Relaxed structures from a DFT study of interstitial F at the 1/2⟨110⟩ edge dislocation in Al (Fm-3m)

They can include metastable forms and reference structures, such as a clean host or a free molecule. Learned potentials proposed many of the starting structures, and made any amorphous part.

The defect in the dipole's cell (Al744F), relaxed in PBEsol with the first 500 atoms held:
745
Lattice="44.2214 0 0 0.0733 27.8419 2.4589 0 0 9.8355" pbc="T T T"
Al 5.705 1.381 0.748
Al 17.616 1.38 0.744
Al 8.663 1.494 0.717
Al 11.652 1.538 0.703
Al 14.649 1.497 0.713
Al 23.516 1.069 0.798
Al 44.054 1.094 0.795
Al 2.763 1.239 0.775
Al 20.571 1.227 0.774
Al 29.549 7.71 0.784
Al 32.38 7.662 0.786
Al 35.214 7.672 0.785
Al 38.047 7.735 0.78
Al 26.724 7.805 0.781
Al 40.875 7.838 0.775
Al 23.913 7.932 0.781
Al 43.688 7.966 0.775
Al 2.254 8.104 0.787
Al 21.132 8.079 0.795
Al 18.395 8.247 0.841
Al 4.997 8.258 0.827
Al 7.69 8.405 0.917
Al 15.707 8.394 0.939
Al 10.361 8.413 1.019
Al 13.035 8.398 1.031
Al 7.086 3.719 1.524
Al 16.238 3.718 1.517
Al 10.112 3.793 1.476
Al 13.195 3.79 1.47
Al 25.085 3.265 1.61
Al 42.499 3.298 1.605
Al 1.188 3.435 1.587
Al 22.164 3.411 1.589
Al 4.118 3.578 1.564
Al 19.221 3.568 1.561
Al 30.992 10.008 1.591
Al 33.796 9.988 1.591
Al 36.602 10.023 1.591
Al 28.193 10.083 1.593
Al 39.405 10.11 1.591
Al 25.406 10.202 1.598
Al 42.198 10.234 1.595
Al 0.751 10.38 1.605
Al 22.637 10.352 1.61
Al 3.505 10.539 1.625
Al 19.889 10.521 1.634
Al 22.864 17.443 1.628
Al 0.529 17.454 1.637
Al 3.306 17.599 1.646
Al 20.097 17.596 1.641
Al 6.101 17.719 1.649
Al 17.312 17.719 1.646
Al 8.904 17.8 1.65
Al 11.71 17.828 1.65
Al 14.514 17.8 1.649
Al 6.241 10.697 1.658
Al 17.155 10.689 1.668
Al 8.977 10.79 1.696
Al 11.7 10.8 1.716
Al 14.421 10.78 1.704
Al 11.655 6.036 2.095
Al 8.524 6.027 2.199
Al 14.783 6.018 2.173
Al 5.454 5.922 2.335
Al 17.883 5.912 2.322
Al 29.497 5.393 2.436
Al 38.097 5.42 2.431
Al 26.625 5.492 2.425
Al 40.967 5.527 2.42
Al 23.745 5.62 2.411
Al 43.842 5.652 2.407
Al 2.512 5.784 2.388
Al 20.845 5.761 2.386
Al 26.855 12.482 2.41
Al 40.745 12.508 2.413
Al 24.095 12.63 2.425
Al 43.51 12.657 2.426
Al 2.047 12.819 2.445
Al 21.346 12.799 2.448
Al 1.468 26.739 2.443
Al 22.008 26.727 2.445
Al 4.394 26.88 2.424
Al 19.069 26.879 2.423
Al 7.321 27.003 2.404
Al 16.133 27.007 2.401
Al 4.802 12.976 2.467
Al 18.598 12.964 2.473
Al 7.563 13.094 2.491
Al 10.326 13.146 2.512
Al 13.083 13.143 2.515
Al 15.841 13.085 2.497
Al 1.818 19.867 2.466
Al 21.592 19.866 2.459
Al 4.633 19.992 2.464
Al 18.784 19.995 2.46
Al 7.463 20.091 2.46
Al 10.297 20.148 2.455
Al 13.13 20.15 2.454
Al 15.961 20.096 2.456
Al 22.045 1.147 3.245
Al 1.297 1.166 3.244
Al 4.233 1.311 3.221
Al 19.095 1.305 3.219
Al 7.181 1.444 3.191
Al 16.135 1.446 3.186
Al 10.153 1.526 3.166
Al 13.155 1.528 3.164
Al 30.964 7.679 3.245
Al 33.797 7.66 3.245
Al 36.631 7.697 3.241
Al 28.135 7.753 3.241
Al 39.463 7.782 3.236
Al 25.316 7.866 3.239
Al 42.284 7.9 3.233
Al 0.865 8.034 3.237
Al 22.517 8.003 3.244
Al 3.632 8.179 3.261
Al 19.757 8.16 3.271
Al 6.349 8.34 3.325
Al 17.047 8.333 3.343
Al 0.611 15.098 3.266
Al 22.78 15.08 3.26
Al 20.027 15.244 3.281
Al 3.373 15.255 3.282
Al 6.145 15.385 3.292
Al 17.263 15.379 3.293
Al 8.927 15.467 3.3
Al 11.709 15.494 3.305
Al 14.488 15.464 3.302
Al 3.112 22.243 3.283
Al 20.329 22.245 3.282
Al 5.983 22.359 3.272
Al 8.851 22.444 3.263
Al 14.583 22.448 3.261
Al 17.453 22.364 3.269
Al 11.717 22.477 3.258
Al 9.027 8.428 3.433
Al 11.697 8.394 3.499
Al 14.37 8.41 3.452
Al 11.652 3.796 3.923
Al 2.65 3.506 4.036
Al 20.697 3.488 4.035
Al 17.735 3.647 4
Al 5.596 3.651 4.005
Al 8.59 3.769 3.958
Al 14.726 3.768 3.95
Al 32.394 9.991 4.05
Al 35.199 9.999 4.049
Al 38.005 10.061 4.05
Al 26.541 3.199 4.078
Al 23.627 3.337 4.059
Al 43.952 3.366 4.055
Al 29.592 10.04 4.051
Al 26.798 10.138 4.054
Al 40.803 10.168 4.051
Al 24.019 10.274 4.062
Al 43.587 10.305 4.057
Al 21.261 10.434 4.079
Al 2.13 10.458 4.072
Al 4.874 10.62 4.099
Al 18.521 10.609 4.109
Al 15.787 10.747 4.146
Al 7.609 10.757 4.136
Al 1.915 17.529 4.102
Al 21.483 17.522 4.095
Al 4.702 17.663 4.107
Al 18.706 17.662 4.103
Al 7.502 17.765 4.108
Al 10.307 17.821 4.109
Al 13.113 17.821 4.108
Al 15.914 17.766 4.107
Al 1.567 24.467 4.101
Al 21.895 24.46 4.102
Al 4.472 24.598 4.084
Al 18.979 24.6 4.082
Al 7.372 24.71 4.068
Al 16.072 24.715 4.065
Al 10.271 24.779 4.057
Al 13.17 24.782 4.056
Al 10.341 10.801 4.169
Al 13.059 10.794 4.173
Al 10.096 6.039 4.586
Al 13.213 6.032 4.57
Al 6.968 5.985 4.738
Al 16.353 5.978 4.715
Al 19.376 5.836 4.822
Al 3.973 5.853 4.828
Al 11.724 27.094 4.846
Al 28.062 5.438 4.89
Al 30.931 5.361 4.898
Al 36.663 5.38 4.894
Al 39.532 5.47 4.885
Al 25.187 5.554 4.878
Al 42.403 5.588 4.873
Al 1.063 5.718 4.858
Al 22.299 5.689 4.859
Al 28.239 12.423 4.863
Al 25.473 12.552 4.875
Al 42.129 12.58 4.878
Al 0.669 12.738 4.894
Al 22.72 12.714 4.894
Al 3.424 12.899 4.914
Al 19.973 12.884 4.919
Al 6.181 13.042 4.938
Al 17.221 13.032 4.944
Al 22.986 19.793 4.912
Al 3.223 19.931 4.925
Al 20.191 19.933 4.919
Al 6.047 20.046 4.921
Al 17.374 20.05 4.917
Al 8.88 20.126 4.916
Al 14.546 20.129 4.914
Al 11.713 20.156 4.913
Al 23.481 26.648 4.915
Al 2.931 26.811 4.892
Al 20.538 26.804 4.893
Al 5.857 26.946 4.872
Al 17.601 26.947 4.871
Al 8.787 27.05 4.854
Al 14.664 27.054 4.852
Al 8.945 13.128 4.961
Al 14.462 13.121 4.967
Al 11.705 13.151 4.976
Al 8.663 1.494 5.635
Al 11.652 1.538 5.621
Al 14.649 1.497 5.631
Al 23.516 1.069 5.716
Al 44.054 1.094 5.713
Al 2.763 1.239 5.692
Al 20.571 1.227 5.692
Al 5.705 1.381 5.666
Al 17.616 1.38 5.662
Al 29.549 7.71 5.702
Al 32.38 7.662 5.704
Al 35.214 7.672 5.702
Al 38.047 7.735 5.698
Al 26.724 7.805 5.698
Al 40.875 7.838 5.693
Al 23.913 7.932 5.698
Al 43.688 7.966 5.693
Al 2.254 8.104 5.704
Al 21.132 8.079 5.712
Al 4.997 8.258 5.745
Al 24.154 14.994 5.707
Al 43.454 15.017 5.716
Al 1.99 15.178 5.734
Al 21.405 15.164 5.73
Al 4.758 15.325 5.746
Al 18.647 15.317 5.747
Al 1.674 22.179 5.749
Al 21.772 22.178 5.749
Al 4.548 22.304 5.736
Al 18.89 22.308 5.734
Al 7.418 22.407 5.726
Al 16.018 22.412 5.723
Al 10.284 22.468 5.719
Al 13.15 22.47 5.718
Al 18.395 8.247 5.759
Al 7.69 8.405 5.835
Al 7.536 15.433 5.756
Al 15.876 15.428 5.757
Al 10.318 15.488 5.762
Al 13.099 15.486 5.763
Al 10.361 8.413 5.937
Al 13.035 8.397 5.948
Al 15.707 8.394 5.856
Al 7.086 3.719 6.442
Al 16.238 3.718 6.435
Al 10.112 3.792 6.393
Al 13.195 3.789 6.388
Al 25.085 3.265 6.528
Al 42.499 3.298 6.522
Al 1.188 3.435 6.505
Al 22.164 3.411 6.507
Al 4.118 3.578 6.481
Al 19.221 3.568 6.479
Al 30.992 10.008 6.509
Al 33.796 9.988 6.508
Al 36.602 10.023 6.508
Al 28.193 10.083 6.511
Al 39.405 10.11 6.509
Al 25.406 10.202 6.516
Al 42.198 10.234 6.512
Al 0.751 10.38 6.522
Al 22.637 10.352 6.528
Al 3.505 10.539 6.543
Al 22.864 17.443 6.545
Al 20.435 24.532 6.55
Al 5.922 24.658 6.534
Al 17.525 24.662 6.532
Al 8.822 24.752 6.52
Al 11.72 24.79 6.514
Al 14.621 24.756 6.518
Al 19.889 10.521 6.552
Al 6.241 10.697 6.576
Al 17.155 10.689 6.586
Al 8.977 10.79 6.614
Al 11.7 10.8 6.634
Al 14.421 10.78 6.622
Al 0.529 17.454 6.555
Al 3.306 17.599 6.564
Al 20.097 17.596 6.559
Al 6.101 17.719 6.567
Al 17.312 17.719 6.564
Al 8.904 17.8 6.567
Al 11.71 17.828 6.567
Al 14.514 17.8 6.566
Al 3.02 24.534 6.551
Al 11.655 6.036 7.013
Al 8.525 6.027 7.116
Al 14.782 6.018 7.09
Al 17.883 5.912 7.24
Al 38.097 5.42 7.349
Al 26.625 5.492 7.343
Al 40.967 5.527 7.338
Al 23.745 5.62 7.328
Al 43.842 5.652 7.325
Al 2.512 5.784 7.306
Al 20.845 5.761 7.304
Al 5.454 5.922 7.253
Al 26.855 12.481 7.327
Al 40.745 12.508 7.331
Al 24.095 12.63 7.343
Al 43.51 12.657 7.344
Al 4.394 26.88 7.342
Al 19.069 26.879 7.341
Al 7.321 27.003 7.321
Al 16.133 27.007 7.319
Al 10.255 27.081 7.307
Al 13.195 27.084 7.307
Al 29.497 5.393 7.354
Al 2.047 12.819 7.362
Al 21.346 12.799 7.365
Al 4.802 12.976 7.385
Al 18.598 12.964 7.391
Al 7.563 13.094 7.408
Al 10.326 13.146 7.43
Al 13.083 13.143 7.433
Al 15.841 13.085 7.415
Al 1.818 19.867 7.383
Al 21.592 19.866 7.376
Al 4.633 19.992 7.382
Al 18.784 19.995 7.377
Al 7.463 20.091 7.377
Al 10.297 20.148 7.373
Al 13.13 20.15 7.372
Al 15.961 20.096 7.374
Al 1.468 26.739 7.361
Al 22.008 26.727 7.363
Al 4.233 1.311 8.139
Al 19.095 1.305 8.136
Al 7.181 1.444 8.108
Al 16.135 1.446 8.104
Al 10.153 1.526 8.083
Al 13.154 1.528 8.081
Al 22.045 1.147 8.163
Al 1.297 1.166 8.161
Al 30.964 7.68 8.162
Al 33.797 7.66 8.162
Al 36.631 7.697 8.159
Al 28.135 7.753 8.158
Al 39.463 7.782 8.153
Al 25.316 7.866 8.156
Al 42.284 7.9 8.15
Al 0.865 8.034 8.155
Al 22.518 8.003 8.161
Al 3.632 8.179 8.178
Al 19.757 8.159 8.188
Al 6.349 8.34 8.242
Al 0.611 15.098 8.184
Al 22.78 15.08 8.178
Al 20.027 15.244 8.198
Al 3.373 15.255 8.199
Al 6.145 15.385 8.21
Al 17.263 15.379 8.211
Al 8.927 15.467 8.218
Al 11.709 15.494 8.223
Al 14.488 15.464 8.22
Al 3.112 22.243 8.201
Al 20.329 22.245 8.2
Al 5.983 22.359 8.19
Al 8.851 22.444 8.18
Al 14.583 22.448 8.178
Al 17.453 22.364 8.187
Al 11.717 22.477 8.176
Al 17.047 8.334 8.26
Al 9.026 8.428 8.35
Al 11.697 8.394 8.416
Al 14.37 8.41 8.369
Al 11.652 3.796 8.841
Al 17.735 3.647 8.917
Al 5.597 3.651 8.922
Al 8.59 3.769 8.875
Al 14.726 3.768 8.867
Al 26.541 3.199 8.996
Al 23.627 3.337 8.976
Al 43.952 3.366 8.972
Al 2.649 3.506 8.953
Al 20.697 3.488 8.953
Al 29.592 10.04 8.968
Al 32.394 9.991 8.967
Al 35.199 9.999 8.967
Al 26.798 10.138 8.971
Al 38.005 10.061 8.967
Al 40.803 10.168 8.969
Al 24.019 10.274 8.979
Al 43.587 10.305 8.975
Al 21.261 10.434 8.996
Al 2.13 10.458 8.99
Al 4.874 10.62 9.017
Al 18.522 10.609 9.026
Al 1.915 17.529 9.019
Al 21.483 17.522 9.012
Al 4.702 17.663 9.024
Al 18.706 17.662 9.021
Al 7.502 17.765 9.025
Al 10.307 17.821 9.026
Al 13.113 17.821 9.025
Al 15.914 17.766 9.024
Al 1.567 24.467 9.018
Al 21.895 24.46 9.019
Al 4.472 24.598 9.001
Al 18.979 24.6 8.999
Al 7.372 24.71 8.985
Al 16.072 24.715 8.983
Al 10.271 24.779 8.975
Al 13.17 24.782 8.974
Al 15.787 10.747 9.063
Al 7.609 10.757 9.053
Al 10.341 10.801 9.086
Al 13.059 10.794 9.09
Al 10.095 6.039 9.503
Al 13.213 6.032 9.488
Al 16.352 5.978 9.631
Al 19.376 5.836 9.739
Al 3.973 5.853 9.745
Al 6.968 5.985 9.654
Al 28.062 5.438 9.807
Al 30.931 5.361 9.815
Al 36.663 5.38 9.811
Al 39.532 5.47 9.802
Al 25.187 5.554 9.795
Al 42.403 5.588 9.79
Al 1.063 5.718 9.775
Al 22.299 5.689 9.777
Al 28.239 12.423 9.78
Al 25.473 12.552 9.792
Al 42.129 12.58 9.795
Al 0.669 12.738 9.811
Al 22.72 12.714 9.812
Al 3.424 12.899 9.832
Al 19.973 12.884 9.837
Al 22.986 19.793 9.829
Al 3.223 19.932 9.842
Al 20.191 19.933 9.836
Al 6.047 20.046 9.838
Al 17.374 20.05 9.834
Al 8.88 20.126 9.833
Al 14.546 20.129 9.831
Al 11.713 20.156 9.83
Al 23.481 26.648 9.833
Al 2.931 26.811 9.81
Al 20.538 26.804 9.81
Al 5.857 26.946 9.79
Al 17.601 26.948 9.788
Al 8.787 27.05 9.771
Al 11.724 27.094 9.764
Al 14.664 27.054 9.77
Al 6.181 13.042 9.855
Al 17.221 13.032 9.861
Al 8.945 13.128 9.878
Al 14.462 13.122 9.884
Al 11.705 13.151 9.893
Al 24.154 14.994 10.624
Al 43.454 15.017 10.633
Al 21.405 15.164 10.648
Al 7.418 22.407 10.643
Al 16.018 22.412 10.64
Al 10.284 22.468 10.636
Al 13.15 22.47 10.635
Al 1.99 15.178 10.651
Al 4.758 15.325 10.664
Al 18.647 15.317 10.664
Al 7.536 15.433 10.673
Al 15.876 15.428 10.674
Al 10.318 15.488 10.68
Al 13.099 15.486 10.681
Al 1.674 22.179 10.666
Al 21.772 22.178 10.667
Al 4.548 22.304 10.654
Al 18.89 22.308 10.651
Al 17.525 24.662 11.449
Al 8.822 24.751 11.437
Al 11.72 24.79 11.431
Al 14.621 24.756 11.435
Al 3.02 24.534 11.468
Al 20.435 24.532 11.468
Al 5.922 24.658 11.452
Al 10.255 27.081 12.225
Al 13.195 27.084 12.224
Al 32.326 0.704 0.843
Al 35.262 0.718 0.841
Al 29.391 0.796 0.828
Al 38.195 0.824 0.821
Al 26.453 0.929 0.813
Al 41.127 0.961 0.807
Al 30.901 3.046 1.633
Al 33.796 3.015 1.635
Al 27.997 3.142 1.623
Al 36.692 3.066 1.628
Al 39.593 3.173 1.616
Al 31.078 17.002 1.565
Al 33.802 16.963 1.572
Al 36.532 17.01 1.574
Al 28.347 17.12 1.586
Al 39.26 17.146 1.6
Al 25.613 17.279 1.61
Al 41.997 17.302 1.621
Al 32.467 19.378 2.292
Al 35.134 19.355 2.303
Al 32.366 5.338 2.437
Al 35.228 5.348 2.435
Al 32.403 12.313 2.404
Al 35.191 12.319 2.405
Al 29.623 12.374 2.402
Al 37.974 12.391 2.406
Al 29.812 19.405 2.354
Al 37.794 19.431 2.383
Al 27.119 19.563 2.417
Al 40.498 19.589 2.433
Al 24.375 19.715 2.448
Al 43.25 19.729 2.458
Al 33.87 26.239 2.539
Al 30.869 26.295 2.494
Al 36.857 26.317 2.487
Al 27.895 26.435 2.479
Al 39.825 26.465 2.473
Al 24.941 26.583 2.463
Al 42.768 26.607 2.458
Al 33.8 14.628 3.211
Al 31.034 14.67 3.21
Al 36.566 14.68 3.217
Al 28.275 14.77 3.221
Al 39.327 14.791 3.23
Al 25.527 14.916 3.24
Al 42.078 14.938 3.25
Al 30.864 0.739 3.294
Al 33.793 0.698 3.296
Al 36.724 0.763 3.289
Al 27.921 0.861 3.279
Al 39.661 0.892 3.273
Al 24.981 1.001 3.264
Al 42.592 1.03 3.26
Al 28.983 21.833 3.311
Al 38.701 21.857 3.304
Al 26.074 21.97 3.305
Al 41.601 21.989 3.299
Al 0.252 22.115 3.29
Al 23.192 22.107 3.29
Al 35.55 21.745 3.61
Al 32.221 21.743 3.697
Al 32.442 16.977 4.015
Al 35.167 16.981 4.022
Al 29.709 17.052 4.033
Al 37.899 17.07 4.045
Al 32.35 3.02 4.092
Al 35.241 3.03 4.09
Al 29.451 3.088 4.088
Al 38.141 3.115 4.081
Al 41.045 3.236 4.069
Al 26.981 17.202 4.057
Al 40.628 17.225 4.069
Al 24.241 17.363 4.079
Al 43.372 17.378 4.088
Al 27.738 24.182 4.136
Al 39.964 24.206 4.128
Al 24.802 24.319 4.114
Al 42.891 24.34 4.111
Al 30.716 24.026 4.158
Al 36.991 24.055 4.155
Al 33.888 23.938 4.261
Al 33.804 19.381 4.723
Al 31.151 19.34 4.786
Al 36.457 19.352 4.812
Al 33.797 5.334 4.898
Al 31.012 12.334 4.86
Al 33.798 12.307 4.861
Al 36.584 12.346 4.863
Al 39.363 12.444 4.868
Al 28.479 19.492 4.854
Al 39.138 19.516 4.871
Al 25.757 19.644 4.896
Al 41.865 19.663 4.908
Al 0.421 19.796 4.921
Al 38.351 26.392 4.943
Al 26.412 26.513 4.929
Al 41.303 26.539 4.922
Al 44.231 26.674 4.91
Al 32.359 26.232 4.975
Al 35.373 26.254 4.977
Al 29.372 26.364 4.952
Al 29.395 0.795 5.744
Al 38.192 0.822 5.74
Al 26.451 0.932 5.732
Al 41.127 0.962 5.725
Al 32.415 14.637 5.662
Al 35.185 14.641 5.666
Al 29.652 14.711 5.672
Al 37.95 14.726 5.68
Al 26.9 14.839 5.69
Al 40.703 14.862 5.699
Al 32.33 0.712 5.755
Al 35.256 0.723 5.752
Al 30.339 21.762 5.766
Al 37.338 21.78 5.756
Al 27.496 21.91 5.775
Al 40.181 21.929 5.764
Al 24.622 22.037 5.753
Al 43.048 22.052 5.752
Al 33.885 21.705 6.14
Al 27.997 3.142 6.541
Al 36.69 3.067 6.547
Al 39.593 3.173 6.534
Al 33.805 16.949 6.463
Al 31.071 16.993 6.482
Al 36.538 17.004 6.493
Al 28.345 17.125 6.504
Al 39.265 17.146 6.517
Al 25.612 17.281 6.527
Al 41.999 17.301 6.539
Al 30.902 3.048 6.552
Al 33.796 3.018 6.556
Al 32.254 23.926 6.645
Al 29.217 24.118 6.631
Al 38.491 24.14 6.617
Al 26.256 24.256 6.582
Al 41.439 24.276 6.577
Al 0.122 24.406 6.566
Al 23.345 24.391 6.569
Al 35.472 23.952 6.654
Al 32.501 19.302 7.216
Al 35.116 19.307 7.235
Al 32.403 12.311 7.318
Al 35.191 12.316 7.319
Al 29.622 12.37 7.32
Al 37.975 12.387 7.324
Al 29.825 19.41 7.283
Al 37.794 19.43 7.302
Al 27.123 19.566 7.336
Al 32.365 5.339 7.359
Al 35.229 5.348 7.356
Al 40.501 19.588 7.353
Al 24.374 19.714 7.363
Al 43.254 19.727 7.375
Al 33.864 26.241 7.406
Al 30.875 26.289 7.425
Al 36.855 26.315 7.422
Al 27.885 26.444 7.4
Al 39.831 26.469 7.392
Al 24.943 26.585 7.381
Al 42.768 26.608 7.375
Al 33.8 14.623 8.119
Al 31.03 14.659 8.124
Al 36.571 14.668 8.131
Al 28.274 14.77 8.14
Al 30.861 0.745 8.211
Al 33.794 0.707 8.223
Al 36.726 0.764 8.206
Al 27.922 0.862 8.196
Al 39.661 0.893 8.19
Al 24.981 1.002 8.182
Al 42.592 1.031 8.179
Al 39.328 14.791 8.151
Al 25.527 14.915 8.156
Al 42.079 14.938 8.167
Al 31.667 21.649 8.17
Al 36.015 21.659 8.169
Al 38.789 21.854 8.249
Al 26.044 21.969 8.223
Al 41.628 21.99 8.22
Al 0.256 22.115 8.211
Al 23.19 22.106 8.212
Al 28.898 21.83 8.269
Al 32.429 16.938 8.928
Al 35.178 16.941 8.936
Al 32.348 3.021 9.014
Al 35.244 3.032 9.011
Al 29.451 3.09 9.005
Al 38.14 3.116 8.999
Al 41.045 3.236 8.987
Al 29.709 17.051 8.951
Al 37.899 17.072 8.963
Al 26.98 17.2 8.975
Al 40.628 17.224 8.988
Al 24.241 17.361 8.996
Al 43.373 17.376 9.007
Al 24.803 24.321 9.035
Al 42.891 24.342 9.031
Al 30.768 24.032 9.122
Al 33.856 24.015 9.072
Al 36.957 24.051 9.108
Al 27.731 24.187 9.058
Al 39.97 24.212 9.052
F 33.899 22.1 9.366
Al 33.801 19.206 9.703
Al 31.159 19.351 9.701
Al 36.447 19.366 9.724
Al 33.797 5.337 9.814
Al 31.013 12.334 9.778
Al 33.797 12.309 9.778
Al 36.584 12.345 9.781
Al 39.363 12.444 9.786
Al 28.474 19.477 9.768
Al 39.137 19.509 9.792
Al 25.75 19.638 9.812
Al 41.871 19.659 9.826
Al 0.421 19.797 9.84
Al 41.304 26.542 9.844
Al 44.23 26.675 9.828
Al 32.374 26.258 9.892
Al 35.354 26.266 9.885
Al 29.378 26.365 9.868
Al 38.345 26.391 9.862
Al 26.411 26.515 9.852
Al 32.419 14.643 10.586
Al 35.181 14.648 10.59
Al 29.654 14.711 10.592
Al 37.948 14.727 10.6
Al 26.9 14.838 10.607
Al 40.703 14.863 10.617
Al 27.537 21.898 10.698
Al 40.146 21.924 10.69
Al 24.637 22.038 10.679
Al 43.035 22.052 10.676
Al 37.118 21.792 10.805
Al 30.658 21.777 10.862
Al 33.838 21.68 11.247
Al 29.237 24.092 11.515
Al 38.476 24.126 11.513
Al 26.27 24.25 11.502
Al 41.428 24.272 11.497
Al 0.119 24.404 11.482
Al 23.346 24.39 11.485
Al 32.323 23.984 11.626
Al 35.419 23.986 11.604
